Relaxed structures: I41/a CaWO4(101) on P63mc GaN(10-10)

2 cells of CaWO4(101) on 4 of GaN(10-10), with [010] along [0001]; the film is strained by +2.6% and −0.8% in the plane and −0.3% along its normal. The learned potential PET-MAD placed the film on the substrate, for up to three pairs of terminations. DFT then relaxed up to 6 Å on each side of the interface, with the rest of the substrate held and the rest of the film rigid, and the same atoms of each slab alone.

The interface (16 Ca, 56 Ga, 56 N, 64 O and 16 W atoms), relaxed in r2SCAN+rVV10:
208
Lattice="0 5.1828 0 -12.7295 0 0 0 0 50.4" pbc="T T F"
N -9.547 3.224 6.666
N -6.364 3.224 6.666
N -3.182 3.224 6.666
N 0 3.224 6.666
Ga -9.548 5.015 6.93
Ga -6.366 5.015 6.93
Ga -3.183 5.015 6.93
Ga -0.001 5.015 6.93
N -11.139 0.658 7.545
N -7.957 0.658 7.545
N -4.774 0.658 7.545
N -1.592 0.658 7.545
Ga -11.137 2.605 7.471
Ga -7.954 2.605 7.471
Ga -4.772 2.605 7.471
Ga -1.59 2.605 7.471
N -11.137 3.223 9.391
N -7.955 3.223 9.391
N -4.773 3.223 9.391
N -1.59 3.223 9.391
Ga -11.139 5.163 9.445
Ga -7.957 5.163 9.445
Ga -4.774 5.163 9.445
Ga -1.592 5.163 9.445
N -9.549 0.646 10.309
N -6.367 0.646 10.309
N -3.184 0.646 10.309
N -0.002 0.646 10.309
Ga -9.546 2.606 10.299
Ga -6.364 2.606 10.299
Ga -3.181 2.606 10.299
Ga 0.001 2.606 10.299
Ga -9.547 0 12.148
Ga -6.365 0 12.148
Ga -3.182 0 12.148
Ga 0 0 12.148
N -9.547 3.23 12.148
N -6.365 3.23 12.148
N -3.182 3.23 12.148
N 0 3.23 12.148
N -11.138 0.639 13.066
N -7.956 0.639 13.066
N -4.774 0.639 13.066
N -1.591 0.639 13.066
Ga -11.138 2.591 13.066
Ga -7.956 2.591 13.066
Ga -4.774 2.591 13.066
Ga -1.591 2.591 13.066
Ga -11.138 0 14.904
Ga -7.956 0 14.904
Ga -4.774 0 14.904
Ga -1.591 0 14.904
N -11.138 3.23 14.904
N -7.956 3.23 14.904
N -4.774 3.23 14.904
N -1.591 3.23 14.904
N -9.547 0.639 15.822
N -6.365 0.639 15.822
N -3.182 0.639 15.822
N 0 0.639 15.822
Ga -9.547 2.591 15.822
Ga -6.365 2.591 15.822
Ga -3.182 2.591 15.822
Ga 0 2.591 15.822
Ga -9.547 0 17.66
Ga -6.365 0 17.66
Ga -3.182 0 17.66
Ga 0 0 17.66
N -9.547 3.23 17.66
N -6.365 3.23 17.66
N -3.182 3.23 17.66
N 0 3.23 17.66
N -11.138 0.639 18.578
N -7.956 0.639 18.578
N -4.774 0.639 18.578
N -1.591 0.639 18.578
Ga -11.138 2.591 18.578
Ga -7.956 2.591 18.578
Ga -4.774 2.591 18.578
Ga -1.591 2.591 18.578
Ga -11.107 0.016 20.405
Ga -7.964 0.007 20.43
Ga -1.612 0.009 20.412
N -11.122 3.247 20.407
N -7.937 3.23 20.433
N -4.789 3.222 20.44
N -1.605 3.239 20.406
Ga -4.761 5.181 20.422
N -12.722 0.67 21.233
N -9.545 0.641 21.349
N -6.352 0.626 21.317
Ga -12.725 2.606 21.261
Ga -9.537 2.584 21.317
Ga -3.188 2.565 21.304
N -3.185 0.62 21.362
Ga -6.371 2.573 21.375
Ga -12.694 0.083 23.063
N -0.018 3.319 23.118
N -3.188 3.208 23.167
N -9.531 3.263 23.153
Ga -6.362 5.165 23.154
Ga -9.557 0.035 23.28
N -6.369 3.179 23.338
Ga -3.17 5.156 23.282
Ga -1.582 2.509 23.839
Ga -11.148 2.629 23.895
N -1.512 0.672 23.994
N -11.193 0.769 24.042
Ga -8.042 2.4 24.027
Ga -4.716 2.365 23.991
N -4.793 0.489 24.149
N -7.918 0.552 24.069
O -11.143 3.73 25.673
O -4.391 2.661 25.883
Ca -0.033 0.615 25.989
O -8.456 2.951 25.988
Ca -6.36 4.179 25.967
O -2.485 0.364 26.494
O -1.385 2.855 26.528
W -10.013 3.146 26.932
O -7.799 0.375 26.991
W -3.847 1.3 27.011
O -10.887 1.633 27.276
O -5.075 0.081 27.506
O -6.147 2.529 27.937
O -12.698 4.725 27.991
W -1.254 3.523 28.197
O -9.972 4.219 28.344
W -7.269 1.185 28.431
O -3.293 2.041 28.547
O -8.801 1.92 29.015
O -2.55 4.438 29.06
O -0.545 2.259 29.255
Ca -11.206 0.88 29.421
Ca -4.807 3.716 29.456
O -6.854 5.014 29.56
Ca -2.186 1.016 30.589
O -6.489 2.283 30.647
Ca -8.563 3.639 30.616
O -0.132 4.87 30.686
O -4.521 0.236 31.04
O -10.886 2.827 31.04
O -10.025 0.214 31.417
O -3.661 2.805 31.417
W -5.947 0.999 31.789
W -12.312 3.59 31.789
O -0.81 2.323 32.13
O -7.175 4.914 32.13
O -8.432 2.297 32.627
O -2.067 4.889 32.627
W -9.652 1.022 32.969
W -3.287 3.613 32.969
O -5.58 1.801 33.346
O -11.945 4.392 33.346
O -11.079 1.774 33.728
O -4.714 4.366 33.728
O -2.765 2.357 34.126
O -9.13 4.949 34.126
Ca -0.689 1.005 34.152
Ca -7.053 3.597 34.152
Ca -4.436 1.013 35.325
Ca -10.8 3.605 35.325
O -8.716 2.258 35.353
O -2.351 4.85 35.353
O -6.774 0.236 35.761
O -0.41 2.827 35.761
O -12.279 0.214 36.137
O -5.914 2.805 36.137
W -8.2 0.999 36.509
W -1.836 3.59 36.509
O -3.063 2.323 36.851
O -9.428 4.914 36.851
O -10.685 2.297 37.348
O -4.321 4.889 37.348
W -11.906 1.022 37.689
W -5.541 3.613 37.689
O -7.834 1.801 38.067
O -1.469 4.392 38.067
O -0.603 1.774 38.448
O -6.968 4.366 38.448
O -4.976 2.346 38.802
O -11.341 4.937 38.802
Ca -2.915 0.996 38.89
Ca -9.279 3.587 38.89
Ca -6.712 0.995 40.052
O -10.96 2.318 40.112
Ca -0.347 3.587 40.052
O -4.596 4.91 40.112
O -8.967 0.174 40.476
O -2.603 2.765 40.476
O -1.767 0.121 40.994
O -8.132 2.712 40.994
W -10.391 1.002 41.184
W -4.027 3.593 41.184
O -5.285 2.344 41.443
O -11.65 4.936 41.443
O -0.299 2.377 42.201
O -6.664 4.968 42.201
W -1.392 0.98 42.539
W -7.757 3.572 42.539
O -10.191 1.709 42.786
O -3.826 4.301 42.786
Ca -5.104 1.063 43.281
O -2.866 1.619 43.287
Ca -11.469 3.654 43.281
O -9.231 4.21 43.287
O -6.917 2.528 43.7
O -0.553 5.119 43.7

The strained slab of I41/a CaWO4(101) alone (16 Ca, 64 O and 16 W atoms), relaxed in r2SCAN+rVV10:
96
Lattice="0 5.1828 0 -12.7295 0 0 0 0 32" pbc="T T F"
O -4.509 2.101 7.048
O -10.875 4.692 7.048
Ca -12.707 0.973 7.444
Ca -6.342 3.564 7.444
O -2.213 0.409 7.473
O -8.578 3.001 7.473
O -7.629 0.32 7.968
O -1.265 2.911 7.967
W -3.688 1.052 8.217
W -10.053 3.643 8.217
O -11.157 2.255 8.541
O -4.792 4.847 8.541
O -6.153 2.292 9.287
O -12.519 4.883 9.287
W -7.411 1.042 9.56
W -1.047 3.633 9.56
O -3.327 1.907 9.763
O -9.693 4.498 9.763
O -8.847 1.864 10.254
O -2.483 4.456 10.254
O -0.479 2.322 10.642
O -6.844 4.913 10.642
Ca -11.104 1.036 10.694
Ca -4.739 3.628 10.694
Ca -2.172 1.037 11.853
O -6.477 2.277 11.927
Ca -8.536 3.629 11.853
O -0.112 4.869 11.927
O -4.487 0.247 12.299
O -10.852 2.839 12.299
O -9.992 0.225 12.675
O -3.627 2.816 12.675
W -5.913 1.01 13.047
W -12.278 3.601 13.047
O -0.776 2.334 13.389
O -7.141 4.926 13.389
O -8.398 2.308 13.886
O -2.033 4.9 13.886
W -9.618 1.033 14.227
W -3.253 3.624 14.227
O -5.546 1.812 14.604
O -11.911 4.404 14.604
O -11.045 1.786 14.986
O -4.68 4.377 14.986
Ca -0.655 1.016 15.41
O -2.731 2.368 15.385
Ca -7.019 3.608 15.41
O -9.096 4.96 15.385
Ca -4.402 1.024 16.583
O -8.682 2.269 16.611
Ca -10.767 3.616 16.583
O -2.317 4.861 16.611
O -6.741 0.247 17.019
O -0.376 2.839 17.019
O -12.245 0.225 17.395
O -5.88 2.816 17.395
W -8.167 1.01 17.768
W -1.802 3.601 17.768
O -3.03 2.334 18.109
O -9.394 4.926 18.109
O -10.651 2.308 18.606
O -4.287 4.9 18.606
W -11.872 1.033 18.948
W -5.507 3.624 18.948
O -7.8 1.812 19.325
O -1.435 4.404 19.325
O -0.569 1.786 19.707
O -6.934 4.377 19.707
Ca -2.881 1.007 20.148
O -4.942 2.357 20.06
Ca -9.246 3.598 20.148
O -11.307 4.949 20.06
Ca -6.678 1.006 21.311
Ca -0.314 3.598 21.311
O -10.927 2.33 21.37
O -4.562 4.921 21.37
O -8.934 0.185 21.734
O -2.569 2.776 21.734
O -1.733 0.132 22.252
O -8.098 2.723 22.252
W -10.357 1.013 22.442
W -3.993 3.604 22.442
O -5.252 2.355 22.701
O -11.616 4.947 22.701
O -0.265 2.388 23.459
O -6.63 4.979 23.459
W -1.358 0.991 23.797
W -7.723 3.583 23.797
O -10.157 1.72 24.044
O -3.792 4.312 24.044
Ca -5.07 1.074 24.539
O -2.833 1.63 24.545
Ca -11.435 3.666 24.539
O -9.197 4.221 24.545
O -6.883 2.539 24.958
O -0.519 5.13 24.958
